Relaxed surfaces of GaTaTi2O8 (P2/m)

Miller indices refer to the conventional cell with roughly a = 9.3 Å, b = 3.0 Å, c = 4.6 Å, beta = 90.7°. A slab's termination, or an adsorbate's site, needn't be the most stable one. Unless it was free, the lattice is the bulk crystal's, which may come from another functional.

A (201) slab (4 Ga, 32 O, 4 Ta and 8 Ti atoms), relaxed in r2SCAN:
48
Lattice="2.9969 0 0 0 13.1907 0 0 0 27.2042" pbc="T T F"
O 0 9.809 7.337
O 0 3.312 7.4
Ti 1.498 3.483 8.425
Ti 1.498 9.655 8.395
O 1.498 11.984 8.375
O 1.498 1.241 8.541
O 1.498 5.322 8.617
O 1.498 7.766 8.564
Ga 0 6.588 8.887
Ta 0 13.155 8.852
O 0 9.962 9.79
O 0 3.257 9.946
O 0 13.115 10.664
O 0 6.57 10.785
Ga 0 9.895 11.629
Ta 0 3.243 11.845
O 1.498 1.894 11.918
O 1.498 8.628 11.902
O 1.498 11.186 11.936
O 1.498 4.502 11.993
Ti 1.498 6.81 11.998
Ti 1.498 12.98 12.218
O 0 6.644 13.28
O 0 13.108 13.274
O 0 3.15 13.924
O 0 9.876 13.931
Ti 1.498 10.004 14.986
Ti 1.498 2.983 15.206
O 1.498 5.291 15.211
O 1.498 1.165 15.302
O 1.498 7.899 15.286
O 1.498 11.798 15.268
Ta 0 6.551 15.359
Ga 0 13.089 15.576
O 0 3.224 16.419
O 0 9.869 16.54
O 0 6.536 17.258
O 0 13.022 17.414
Ga 0 3.206 18.317
Ta 0 9.829 18.352
O 1.498 2.027 18.64
O 1.498 4.471 18.588
O 1.498 8.553 18.663
Ti 1.498 0.138 18.81
Ti 1.498 6.311 18.779
O 1.498 11 18.829
O 0 6.481 19.804
O 0 13.175 19.868
